Relaxed structures from a DFT study of interstitial H in amorphous In-Ga-Zn oxide (In:Ga:Zn = 2:2:1)

They can include metastable forms and reference structures, such as a clean host or a free molecule. Learned potentials proposed many of the starting structures, and made any amorphous part.

A periodic cell (Ga28In28O98Zn14), relaxed in r2SCAN:
168
Lattice="12.9777 0 0 0 12.9777 0 0 0 12.9777" pbc="T T T"
O 5.102 5.577 0.082
O 7.688 7.737 0.059
Ga 9.164 10.727 0.081
Ga 6.1 11.192 0.234
In 3.177 6.527 0.302
O 5.969 0.021 0.495
Zn 5.052 3.603 0.497
In 12.763 10.151 0.536
In 10.93 5.198 0.636
Ga 9.494 7.815 0.643
Zn 2.11 2.081 0.703
O 9.535 3.715 0.656
O 1.856 9.93 0.922
O 2.962 0.405 1.113
O 4.657 10.268 1.065
O 12.69 12.258 1.139
O 9.116 0.783 1.158
O 10.037 9.5 1.202
O 7.664 10.864 1.187
In 6.431 6.692 1.429
Ga 0.447 6.941 1.643
O 12.437 8.454 1.787
O 9.824 6.508 1.897
O 12.459 5.42 2.017
O 4.588 7.452 2.014
In 7.325 0.158 2.175
O 1.707 3.22 2.204
O 2.125 6.383 2.187
In 9.6 2.494 2.37
O 4.679 3.484 2.384
O 7.14 4.983 2.374
O 11.698 2.606 2.565
Ga 4.7 9.206 2.603
Zn 3.898 0.115 2.668
Ga 0.071 3.869 2.755
Ga 2.018 10.321 2.755
Zn 8.044 9.751 2.908
O 7.563 2.136 3.012
O 7.474 7.687 3.003
Ga 12.594 12.3 3.013
Ga 6.359 3.537 3.129
O 0.268 10.559 3.178
In 11.311 9.431 3.332
O 5.624 0.039 3.434
Ga 3.141 3.282 3.378
In 8.709 5.897 3.51
O 10.957 11.626 3.496
O 3.087 9.037 3.553
O 2.854 11.719 3.595
O 5.997 9.752 3.73
O 8.102 11.815 3.735
In 3.226 6.745 3.874
O 0.213 0.627 4.131
O 9.379 3.959 4.104
O 3.408 1.644 4.214
O 9.463 9.218 4.173
O 9.887 1.221 4.41
O 0.019 3.954 4.594
O 2.926 4.586 4.639
Ga 9.656 12.354 4.575
In 11.79 2.062 4.678
Zn 6.481 11.423 4.781
O 12.229 8.231 4.895
O 6.123 3.387 4.972
O 4.983 6.689 5.03
In 6.686 7.991 5.018
Zn 1.808 1.011 5.128
In 5.288 1.22 5.188
In 8.318 2.497 5.263
O 8.076 6.409 5.428
In 3.428 11.085 5.469
O 2.258 7.24 5.685
Ga 0.884 8.416 5.801
O 7.249 0.88 5.921
Zn 5.322 4.943 5.914
Zn 9.148 9.921 5.955
O 5.187 12.126 6.048
O 7.206 9.776 6.088
Ga 12.297 4.573 6.198
O 1.488 10.092 6.166
O 9.738 11.725 6.309
Ga 2.34 4.047 6.386
Ga 11.343 7.588 6.421
O 2.256 12.615 6.442
O 10.925 5.79 6.461
O 11.642 2.902 6.583
O 1.724 2.306 6.701
Zn 3.941 7.484 6.735
O 4.118 9.554 6.702
In 8.809 5.209 6.907
O 12.025 12.944 7.014
O 10.001 8.594 7.1
O 8.823 3.209 7.187
O 3.889 4.52 7.231
O 0.867 4.987 7.154
In 0.537 11.635 7.207
O 4.828 1.599 7.325
O 5.821 7.659 7.401
O 12.922 7.882 7.372
O 6.517 4.875 7.629
In 6.58 0.335 7.817
In 6.009 9.765 7.81
Ga 10.343 12.594 7.933
In 2.969 0.93 8.028
In 12.582 1.827 8.082
In 2.785 9.779 8.313
In 5.243 3.355 8.481
In 1.054 6.566 8.488
O 8.559 12.976 8.539
Ga 6.524 6.464 8.556
O 8.414 6.472 8.586
O 2.855 7.577 8.659
Ga 9.227 8.198 8.681
O 0.944 10.493 8.935
O 1.097 0.553 9.044
O 10.779 1.198 8.958
O 6.292 11.573 8.968
O 3.385 11.953 8.961
In 8.991 2.271 9.111
O 7.802 9.267 9.14
O 6.797 2.002 9.281
O 10.467 11.183 9.308
O 4.561 9.594 9.465
O 3.083 2.543 9.581
O 12.943 3.093 9.758
O 10.382 7.442 9.851
In 8.313 11.329 9.912
O 10.166 3.909 10.027
Zn 4.105 7.842 10.223
Ga 4.775 11.398 10.248
O 5.021 4.408 10.258
Zn 9.489 5.696 10.279
O 0.039 6.588 10.31
O 6.012 7.112 10.269
In 1.68 11.916 10.315
Zn 1.402 2.03 10.442
O 4.921 0.198 10.935
Ga 11.356 11.033 10.881
Ga 11.544 3.084 10.953
Ga 3.52 3.674 10.986
Ga 11.698 7.721 11.074
In 7.142 8.686 11.223
O 8.723 2.052 11.318
In 6.685 1.169 11.386
Zn 6.154 5.438 11.398
O 12.914 11.921 11.412
O 8.046 5.179 11.481
O 8.892 9.83 11.469
O 3.203 11.147 11.523
O 2.445 5.073 11.569
O 12.054 9.443 11.616
O 5.983 10.42 11.561
O 8.098 12.54 11.62
Ga 0.663 5.481 11.682
O 11.255 1.504 12.03
O 3.618 8.165 12.066
O 1.091 1.399 12.2
O 12.266 4.354 12.176
Ga 9.565 0.632 12.329
Ga 8.277 3.575 12.318
O 10.706 6.947 12.44
O 10.502 11.847 12.388
O 3.682 2.644 12.505
Ga 12.618 0.37 12.605
Zn 4.082 0.483 12.615
O 6.625 2.859 12.695
Ga 3.325 9.837 12.771
O 0.969 6.873 12.86

A periodic cell (Ga28HIn28O98Zn14, charge +1), relaxed in r2SCAN:
169
Lattice="12.9777 0 0 0 12.9777 0 0 0 12.9777" pbc="T T T"
Ga 9.236 10.725 0.042
O 5.213 5.677 0.122
O 7.786 7.761 0.121
Ga 6.182 11.048 0.231
Zn 4.887 3.649 0.361
Zn 2.143 2.403 0.537
In 3.309 6.546 0.454
O 6.04 12.862 0.463
In 12.648 10.096 0.56
O 9.49 3.687 0.727
In 10.896 5.182 0.683
Ga 9.579 7.848 0.746
O 1.813 9.947 0.884
O 3.346 0.993 1.041
O 4.654 10.268 1.049
O 9.137 0.624 1.121
O 12.769 12.256 1.129
O 10.242 9.555 1.153
O 7.747 10.753 1.185
In 6.512 6.734 1.48
Ga 0.507 6.855 1.588
O 12.538 8.382 1.822
O 12.464 5.389 2.026
O 9.834 6.511 1.998
O 4.645 7.489 2.056
In 7.325 0.115 2.172
In 9.697 2.271 2.265
O 1.693 3.216 2.25
O 4.706 3.547 2.31
O 2.164 6.401 2.25
O 7.209 5.005 2.417
Ga 4.705 9.255 2.615
Zn 3.882 0.238 2.653
O 11.673 2.625 2.654
Ga 2.012 10.327 2.711
Ga 0.081 3.867 2.809
O 7.693 2.158 2.957
Ga 6.403 3.497 3.007
Zn 8.069 9.773 2.963
Ga 12.626 12.308 3.003
O 7.497 7.724 3.095
O 0.28 10.561 3.196
Ga 3.186 3.329 3.34
O 5.645 0.103 3.409
In 11.394 9.411 3.391
O 10.98 11.647 3.467
O 2.874 11.768 3.48
In 8.682 5.945 3.612
O 3.104 9.102 3.566
O 6 9.818 3.736
O 8.118 11.804 3.735
In 3.244 6.781 3.922
O 0.24 0.632 4.138
O 3.456 1.687 4.174
O 9.516 9.214 4.176
O 9.891 1.229 4.399
O 0.035 3.901 4.649
O 2.97 4.613 4.627
Ga 9.684 12.335 4.563
O 9.361 4.199 4.655
In 11.806 2.014 4.763
Zn 6.497 11.479 4.809
O 6.191 3.353 4.874
O 4.998 6.703 5.018
O 12.246 8.3 5.019
Zn 1.845 1.109 5.094
In 6.592 8.084 5.052
In 5.296 1.256 5.181
In 8.31 2.466 5.292
In 3.428 11.085 5.395
O 7.721 6.256 5.517
Zn 5.952 5.123 5.662
O 2.257 7.265 5.675
O 7.265 0.815 5.874
Ga 0.92 8.437 5.888
Zn 9.176 9.878 5.976
O 5.157 12.181 6.025
O 7.222 9.804 6.12
Ga 12.27 4.572 6.21
O 1.505 10.142 6.16
Ga 2.257 4.208 6.313
O 9.804 11.679 6.279
O 2.288 12.67 6.37
O 10.978 5.853 6.5
O 1.895 2.413 6.649
O 11.564 2.92 6.639
Ga 11.451 7.636 6.577
In 9.027 5.09 6.708
O 4.135 9.575 6.665
Zn 3.866 7.297 6.861
O 12.023 0.044 6.966
O 9.969 8.511 7.139
O 0.778 5.014 7.151
In 0.567 11.726 7.16
O 4.903 1.656 7.346
O 8.578 3.182 7.309
O 3.38 5.232 7.411
O 5.776 7.626 7.421
H 4.323 4.986 7.528
O 0.061 7.856 7.487
O 5.964 4.799 7.644
In 6.607 0.259 7.769
In 5.971 9.718 7.828
Ga 10.366 12.555 7.909
In 3.005 0.971 7.954
In 12.513 1.839 8.147
In 2.762 9.794 8.249
O 8.326 6.252 8.446
Ga 6.442 6.361 8.528
O 8.581 12.917 8.479
Ga 9.066 8.022 8.617
In 1.166 6.442 8.654
O 2.839 7.698 8.71
In 5.377 3.118 8.795
O 0.954 10.597 8.892
O 1.143 0.622 8.967
O 10.774 1.112 9.036
O 6.325 11.54 8.952
O 3.423 12.021 8.957
O 7.762 9.211 9.113
In 8.994 2.19 9.163
O 10.513 11.156 9.259
O 6.856 1.819 9.414
O 4.513 9.652 9.479
O 3.243 2.543 9.618
O 12.939 3.04 9.811
In 8.361 11.259 9.863
O 10.171 3.817 10.009
O 9.995 7.401 10.041
O 4.981 4.544 10.247
Zn 9.385 5.541 10.215
O 6.046 7.12 10.25
Zn 4.116 7.892 10.233
Ga 4.825 11.404 10.213
O 1.92 5.249 10.327
O 12.741 6.724 10.286
In 1.737 11.974 10.269
Zn 1.481 2.044 10.4
Ga 3.274 4.086 10.698
Ga 11.433 11.064 10.817
O 4.948 0.179 10.935
Ga 11.545 3.069 11.002
Ga 11.466 7.788 11.056
In 7.249 8.627 11.224
O 12.964 11.984 11.33
O 8.716 2.013 11.428
Zn 6.158 5.503 11.424
O 8.961 9.81 11.443
In 6.723 1.019 11.544
O 8.01 5.08 11.503
Ga 0.525 5.552 11.505
O 6.038 10.35 11.538
O 12.035 9.464 11.578
O 3.242 11.277 11.638
O 8.197 12.457 11.592
O 11.324 1.511 12.11
O 3.617 8.155 12.09
O 1.251 1.341 12.162
O 12.225 4.38 12.175
Ga 9.649 0.572 12.293
Ga 8.188 3.516 12.415
O 10.594 11.835 12.358
O 3.121 3.858 12.53
Zn 4.013 0.108 12.58
Ga 12.727 0.367 12.591
O 10.792 6.992 12.582
O 6.498 2.806 12.735
Ga 3.302 9.826 12.764
O 1.207 6.587 12.855

A periodic cell (Ga28HIn28O98Zn14, charge +1), relaxed in HSE06:
169
Lattice="12.9777 0 0 0 12.9777 0 0 0 12.9777" pbc="T T T"
Ga 9.246 10.693 0.043
O 5.187 5.686 0.12
O 7.782 7.746 0.111
Ga 6.199 11.063 0.221
Zn 4.883 3.656 0.36
Zn 2.145 2.361 0.544
In 3.332 6.62 0.481
O 6.061 12.871 0.472
In 12.667 10.088 0.564
O 9.497 3.697 0.71
In 10.907 5.18 0.685
Ga 9.571 7.825 0.749
O 1.819 9.971 0.897
O 4.66 10.296 1.043
O 9.128 0.64 1.117
O 3.301 0.919 1.058
O 12.746 12.235 1.12
O 10.232 9.525 1.15
O 7.755 10.746 1.168
In 6.519 6.733 1.471
Ga 0.524 6.862 1.593
O 12.557 8.394 1.832
O 12.483 5.393 2.008
O 9.829 6.485 1.994
O 4.68 7.519 2.029
In 7.328 0.14 2.173
In 9.693 2.281 2.241
O 1.693 3.214 2.254
O 4.712 3.522 2.308
O 2.187 6.448 2.258
O 7.192 5.012 2.416
O 11.654 2.654 2.647
Ga 4.715 9.275 2.601
Zn 3.887 0.231 2.678
Ga 2.02 10.324 2.731
Ga 0.084 3.874 2.805
O 7.707 2.176 2.948
Ga 6.404 3.498 3.008
Zn 8.087 9.784 2.951
Ga 12.626 12.309 3
O 7.511 7.713 3.085
O 0.289 10.571 3.207
Ga 3.189 3.33 3.339
O 5.663 0.133 3.416
In 11.415 9.417 3.409
O 3.118 9.083 3.533
O 10.991 11.649 3.475
O 2.903 11.74 3.515
In 8.671 5.934 3.6
O 6.023 9.819 3.713
O 8.122 11.829 3.718
In 3.245 6.801 3.939
O 0.229 0.649 4.126
O 3.465 1.693 4.178
O 9.535 9.231 4.16
O 9.895 1.237 4.403
O 0.011 3.913 4.639
O 2.964 4.626 4.611
Ga 9.687 12.341 4.555
In 11.799 2.035 4.736
O 9.341 4.212 4.658
Zn 6.482 11.493 4.768
O 6.197 3.364 4.869
O 5.011 6.72 4.999
In 6.602 8.083 5.019
O 12.251 8.302 5.035
Zn 1.842 1.122 5.096
In 5.3 1.274 5.19
In 8.319 2.476 5.297
In 3.423 11.119 5.441
O 7.728 6.264 5.51
Zn 5.963 5.138 5.667
O 2.265 7.292 5.678
O 7.255 0.855 5.89
Ga 0.918 8.443 5.911
Zn 9.17 9.863 5.969
O 5.167 12.198 6.008
O 7.213 9.766 6.116
Ga 12.295 4.553 6.233
O 1.5 10.147 6.173
Ga 2.286 4.22 6.311
O 9.787 11.672 6.262
O 2.27 12.683 6.384
O 10.995 5.831 6.513
O 1.959 2.431 6.626
O 11.627 2.884 6.635
Ga 11.453 7.619 6.582
In 9.032 5.111 6.699
O 4.127 9.61 6.688
Zn 3.858 7.294 6.875
O 12.009 12.96 7.022
O 0.807 5.026 7.15
O 9.971 8.495 7.138
In 0.578 11.716 7.181
O 8.617 3.205 7.3
O 4.905 1.645 7.359
O 3.416 5.244 7.391
O 5.749 7.623 7.443
H 4.352 4.994 7.522
O 0.058 7.839 7.494
O 5.974 4.801 7.654
In 6.602 0.25 7.764
In 5.971 9.705 7.825
Ga 10.332 12.515 7.909
In 2.996 0.99 7.958
In 12.459 1.781 8.178
In 2.768 9.786 8.268
O 8.326 6.265 8.441
Ga 6.446 6.368 8.533
O 8.55 12.866 8.468
Ga 9.074 8.03 8.625
In 1.162 6.441 8.672
O 2.824 7.698 8.725
In 5.386 3.113 8.786
O 0.976 10.588 8.898
O 6.304 11.528 8.934
O 1.135 0.619 8.96
O 10.709 1.091 9.02
O 3.41 12.044 8.968
O 7.759 9.203 9.12
In 8.981 2.208 9.156
O 10.489 11.138 9.275
O 6.867 1.824 9.397
O 4.506 9.662 9.482
O 3.231 2.532 9.603
O 12.9 2.999 9.809
In 8.337 11.256 9.869
O 10.156 3.811 10.027
O 10.029 7.392 10.02
O 4.979 4.521 10.237
Zn 9.374 5.544 10.214
Zn 4.117 7.907 10.242
Ga 4.817 11.418 10.199
O 1.911 5.216 10.325
O 12.774 6.741 10.316
O 6.045 7.12 10.258
In 1.726 11.976 10.265
Zn 1.463 2.041 10.397
Ga 3.277 4.061 10.691
Ga 11.413 11.054 10.826
O 4.967 0.172 10.952
Ga 11.532 3.069 11.018
Ga 11.472 7.782 11.067
In 7.231 8.633 11.23
O 12.946 11.981 11.309
O 8.708 2.013 11.424
Zn 6.141 5.493 11.421
O 8.936 9.808 11.439
In 6.723 1.031 11.54
O 7.996 5.078 11.494
Ga 0.545 5.55 11.522
O 6.032 10.349 11.54
O 12.021 9.464 11.602
O 3.224 11.292 11.629
O 8.179 12.47 11.572
O 11.308 1.499 12.107
O 3.598 8.191 12.095
O 1.224 1.327 12.157
O 12.226 4.388 12.17
Ga 9.629 0.566 12.287
Ga 8.191 3.519 12.401
O 10.569 11.831 12.353
O 3.134 3.762 12.499
Zn 4.018 0.09 12.589
Ga 12.709 0.35 12.58
O 10.784 6.979 12.581
O 6.5 2.817 12.716
Ga 3.302 9.862 12.769
O 1.24 6.569 12.872

A periodic cell (Ga28HIn28O98Zn14, charge +1), relaxed in r2SCAN:
169
Lattice="12.9777 0 0 0 12.9777 0 0 0 12.9777" pbc="T T T"
Ga 9.178 10.797 0.001
O 5.24 5.704 0.099
O 7.796 7.757 0.056
Ga 6.129 11.025 0.261
Zn 4.902 3.681 0.381
In 3.297 6.498 0.436
Zn 2.136 2.427 0.503
In 12.588 10.142 0.534
O 5.987 12.847 0.475
O 9.442 3.758 0.708
In 10.883 5.215 0.68
Ga 9.575 7.897 0.695
O 1.758 9.998 0.824
O 3.367 1.032 1.01
O 9.097 0.702 1.132
O 10.173 9.613 1.146
O 4.628 10.198 1.072
O 12.722 12.288 1.11
O 7.719 10.788 1.175
In 6.495 6.831 1.46
Ga 0.508 6.89 1.573
O 12.544 8.429 1.81
O 12.434 5.447 2.02
O 9.775 6.572 1.964
O 4.591 7.447 2.064
In 7.292 0.162 2.169
O 1.643 3.199 2.217
O 2.133 6.296 2.221
In 9.623 2.369 2.288
O 4.686 3.597 2.317
O 7.141 5.176 2.534
Zn 3.848 0.185 2.602
O 11.616 2.716 2.629
Ga 4.554 9.196 2.659
Ga 1.932 10.308 2.667
Ga 0.065 3.925 2.799
O 7.611 2.237 2.941
Zn 8.325 9.815 2.863
O 7.378 8.016 3.023
Ga 12.544 12.354 2.98
Ga 6.366 3.633 3.079
O 0.234 10.626 3.197
Ga 3.146 3.279 3.294
O 5.613 0.032 3.382
In 11.481 9.403 3.445
O 2.898 11.68 3.433
O 2.863 8.945 3.458
O 10.935 11.68 3.519
In 8.685 6.14 3.634
O 8.11 11.761 3.681
In 3.202 6.687 3.905
O 0.213 0.67 4.085
O 3.416 1.634 4.133
O 5.423 9.822 4.105
O 9.613 9.2 4.193
O 9.86 1.281 4.365
O 0.006 3.957 4.635
O 9.194 4.283 4.616
O 2.918 4.542 4.596
Ga 9.621 12.395 4.577
In 11.796 2.068 4.713
Zn 6.502 11.399 4.742
O 6.067 3.341 4.908
O 4.98 6.65 5.006
O 12.309 8.199 4.998
Zn 1.833 0.978 5.073
In 5.282 1.246 5.11
In 6.542 8.099 5.063
In 8.276 2.52 5.286
In 3.54 10.955 5.312
O 8.108 6.736 5.514
O 7.28 0.809 5.74
O 2.313 7.159 5.727
Zn 5.273 4.908 5.859
Ga 0.968 8.34 5.892
Zn 9.189 9.868 5.975
O 5.208 12.16 6.019
O 7.238 9.861 6.09
O 1.556 10.046 6.141
Ga 2.281 4.031 6.321
Ga 12.289 4.571 6.255
O 9.635 11.768 6.317
O 2.359 12.554 6.334
O 1.786 2.252 6.648
O 11.625 2.886 6.617
O 10.96 5.809 6.551
Ga 11.451 7.58 6.554
In 8.847 5.158 6.673
O 4.151 9.539 6.718
Zn 3.942 7.414 6.797
O 12.037 12.909 6.973
In 0.605 11.637 7.105
O 8.733 3.171 7.246
O 3.82 4.515 7.177
O 0.866 4.941 7.168
O 10.134 8.658 7.197
O 4.975 1.56 7.371
O 5.838 7.638 7.368
In 6.573 0.085 7.547
O 6.449 4.831 7.536
O 0.075 7.789 7.473
In 6.012 9.7 7.832
In 3.041 0.885 7.941
Ga 10.321 12.607 7.891
In 12.58 1.772 8.082
In 2.776 9.746 8.272
In 5.111 3.402 8.44
O 8.433 6.37 8.445
O 8.438 0.144 8.547
Ga 6.543 6.394 8.48
O 2.91 7.589 8.65
Ga 9.162 8.115 8.612
In 1.158 6.416 8.654
O 0.964 10.538 8.882
O 6.32 11.529 8.94
O 1.178 0.572 8.96
O 10.773 1.131 8.956
O 3.429 11.964 8.97
In 9.013 2.258 9.112
O 7.806 9.267 9.081
O 10.412 11.238 9.263
O 4.529 9.613 9.493
O 3.217 2.539 9.61
O 6.775 2.46 9.612
O 12.924 2.995 9.77
In 8.307 11.333 9.875
O 10.162 3.846 10.041
O 4.9 4.684 10.121
O 9.975 7.473 10.105
H 6.86 3.253 10.167
Zn 9.381 5.585 10.158
O 6.098 7.157 10.194
Zn 4.144 7.832 10.218
Ga 4.826 11.378 10.222
O 1.888 5.224 10.319
O 12.741 6.747 10.279
In 1.716 11.932 10.26
Zn 1.48 2.031 10.366
Ga 3.275 4.08 10.682
Ga 11.373 11.11 10.803
O 4.983 0.176 10.905
Ga 11.561 3.093 10.978
Ga 11.485 7.819 11.056
In 7.275 8.65 11.176
O 7.93 5.008 11.339
O 12.925 12.018 11.291
O 8.687 2.003 11.406
Zn 6.098 5.539 11.363
O 8.958 9.862 11.417
Ga 0.515 5.572 11.506
O 6.04 10.362 11.544
In 6.696 1.019 11.635
O 12.005 9.516 11.554
O 3.248 11.277 11.642
O 8.18 12.465 11.652
O 1.253 1.346 12.144
O 11.315 1.546 12.099
O 3.604 8.131 12.072
O 12.222 4.398 12.17
Ga 9.644 0.622 12.312
Ga 8.188 3.537 12.374
O 10.578 11.882 12.363
Zn 3.975 0.112 12.533
O 3.14 3.907 12.528
Ga 12.715 0.394 12.566
O 10.841 7.037 12.603
O 6.502 2.829 12.751
O 1.196 6.632 12.835
Ga 3.276 9.799 12.754

A periodic cell (Ga28HIn28O98Zn14, charge +1), relaxed in HSE06:
169
Lattice="12.9777 0 0 0 12.9777 0 0 0 12.9777" pbc="T T T"
O 7.749 7.721 0.035
Ga 9.168 10.747 0.032
O 5.189 5.716 0.093
Ga 6.133 11.07 0.246
Zn 4.885 3.694 0.372
Zn 2.131 2.382 0.506
In 3.308 6.596 0.464
In 12.712 10.176 0.501
O 5.988 12.887 0.48
O 9.454 3.744 0.685
In 10.893 5.195 0.679
Ga 9.517 7.832 0.702
O 1.816 10.016 0.852
O 3.279 0.931 1.027
O 9.095 0.705 1.131
O 4.646 10.235 1.077
O 12.725 12.281 1.107
O 10.01 9.536 1.233
O 7.698 10.845 1.176
In 6.485 6.814 1.46
Ga 0.505 6.915 1.56
O 12.542 8.472 1.764
O 12.451 5.462 1.997
O 9.755 6.505 1.957
O 4.614 7.485 2.044
In 7.309 0.147 2.173
O 1.646 3.214 2.212
O 2.139 6.382 2.228
In 9.622 2.366 2.267
O 4.689 3.553 2.306
O 7.114 5.159 2.524
Zn 3.871 0.184 2.625
O 11.601 2.749 2.618
Ga 4.581 9.224 2.659
Ga 1.964 10.317 2.705
Ga 0.07 3.941 2.789
Zn 8.395 9.787 2.824
O 7.629 2.232 2.932
O 7.411 7.984 3.007
Ga 12.559 12.353 2.982
Ga 6.367 3.604 3.067
O 0.257 10.631 3.194
Ga 3.149 3.28 3.293
O 5.639 0.056 3.387
In 11.503 9.409 3.44
O 2.902 8.954 3.461
O 2.928 11.675 3.48
O 10.957 11.68 3.518
In 8.662 6.1 3.622
O 8.131 11.766 3.682
In 3.201 6.708 3.921
O 0.206 0.685 4.08
O 3.43 1.643 4.141
O 5.479 9.809 4.092
O 9.653 9.211 4.208
O 9.875 1.283 4.367
O 12.959 3.974 4.618
O 9.182 4.278 4.622
O 2.905 4.558 4.577
Ga 9.64 12.394 4.572
In 11.795 2.092 4.686
Zn 6.518 11.394 4.734
O 6.072 3.34 4.894
O 4.989 6.671 4.992
In 6.568 8.102 5.035
O 12.323 8.211 5.002
Zn 1.837 0.99 5.076
In 5.296 1.256 5.112
In 8.292 2.52 5.292
In 3.542 10.992 5.359
O 8.095 6.71 5.494
O 2.321 7.187 5.728
O 7.277 0.84 5.763
Zn 5.309 4.928 5.848
Ga 0.967 8.351 5.914
Zn 9.198 9.868 5.979
O 5.225 12.172 6.008
O 7.245 9.838 6.101
O 1.555 10.053 6.167
Ga 2.308 4.041 6.317
Ga 12.313 4.565 6.263
O 9.641 11.771 6.311
O 2.348 12.566 6.352
O 10.976 5.801 6.54
Ga 11.452 7.576 6.546
O 1.83 2.267 6.63
O 11.679 2.866 6.604
In 8.863 5.167 6.667
O 4.152 9.568 6.733
Zn 3.945 7.437 6.795
O 12.033 12.865 7.025
In 0.618 11.637 7.132
O 8.759 3.189 7.24
O 3.852 4.517 7.152
O 0.89 4.956 7.161
O 10.136 8.642 7.202
O 4.976 1.556 7.378
O 5.826 7.642 7.38
In 6.564 0.086 7.547
O 6.46 4.84 7.54
O 0.07 7.772 7.474
In 6.021 9.693 7.831
In 3.03 0.912 7.946
Ga 10.298 12.584 7.902
In 12.534 1.737 8.099
In 2.783 9.751 8.285
In 5.126 3.407 8.417
O 8.435 6.381 8.438
O 8.418 0.127 8.543
Ga 6.55 6.403 8.477
Ga 9.168 8.121 8.625
In 1.155 6.42 8.665
O 2.891 7.604 8.657
O 10.729 1.124 8.941
O 0.984 10.536 8.893
O 6.311 11.522 8.927
O 1.16 0.567 8.956
O 3.414 11.991 8.977
In 8.996 2.261 9.103
O 7.804 9.262 9.097
O 10.388 11.237 9.299
O 4.526 9.63 9.488
O 3.194 2.532 9.572
O 6.788 2.474 9.591
O 12.886 2.97 9.761
In 8.285 11.337 9.885
O 10.14 3.833 10.056
O 4.903 4.654 10.11
O 10.01 7.462 10.088
H 6.853 3.255 10.158
Zn 9.367 5.584 10.157
O 6.087 7.157 10.195
Zn 4.14 7.851 10.213
Ga 4.816 11.401 10.204
O 1.885 5.198 10.311
O 12.772 6.762 10.311
In 1.701 11.942 10.256
Zn 1.46 2.039 10.352
Ga 3.28 4.053 10.662
Ga 11.339 11.087 10.839
O 4.992 0.181 10.916
Ga 11.542 3.084 10.983
Ga 11.485 7.798 11.084
In 7.234 8.661 11.182
O 7.917 5.013 11.339
O 12.919 11.961 11.323
O 8.676 1.997 11.406
Zn 6.08 5.533 11.363
O 8.914 9.858 11.432
Ga 0.535 5.559 11.513
In 6.69 1.036 11.643
O 11.97 9.501 11.609
O 6.01 10.368 11.55
O 3.229 11.293 11.628
O 8.154 12.48 11.63
O 1.225 1.33 12.121
O 11.297 1.514 12.08
O 3.595 8.173 12.068
O 12.224 4.393 12.16
Ga 9.618 0.603 12.312
Ga 8.19 3.538 12.357
O 10.542 11.854 12.389
Zn 3.97 0.112 12.533
O 3.147 3.785 12.478
Ga 12.702 0.382 12.555
O 10.802 7.008 12.605
O 6.496 2.853 12.722
O 1.22 6.615 12.841
Ga 3.317 9.841 12.753
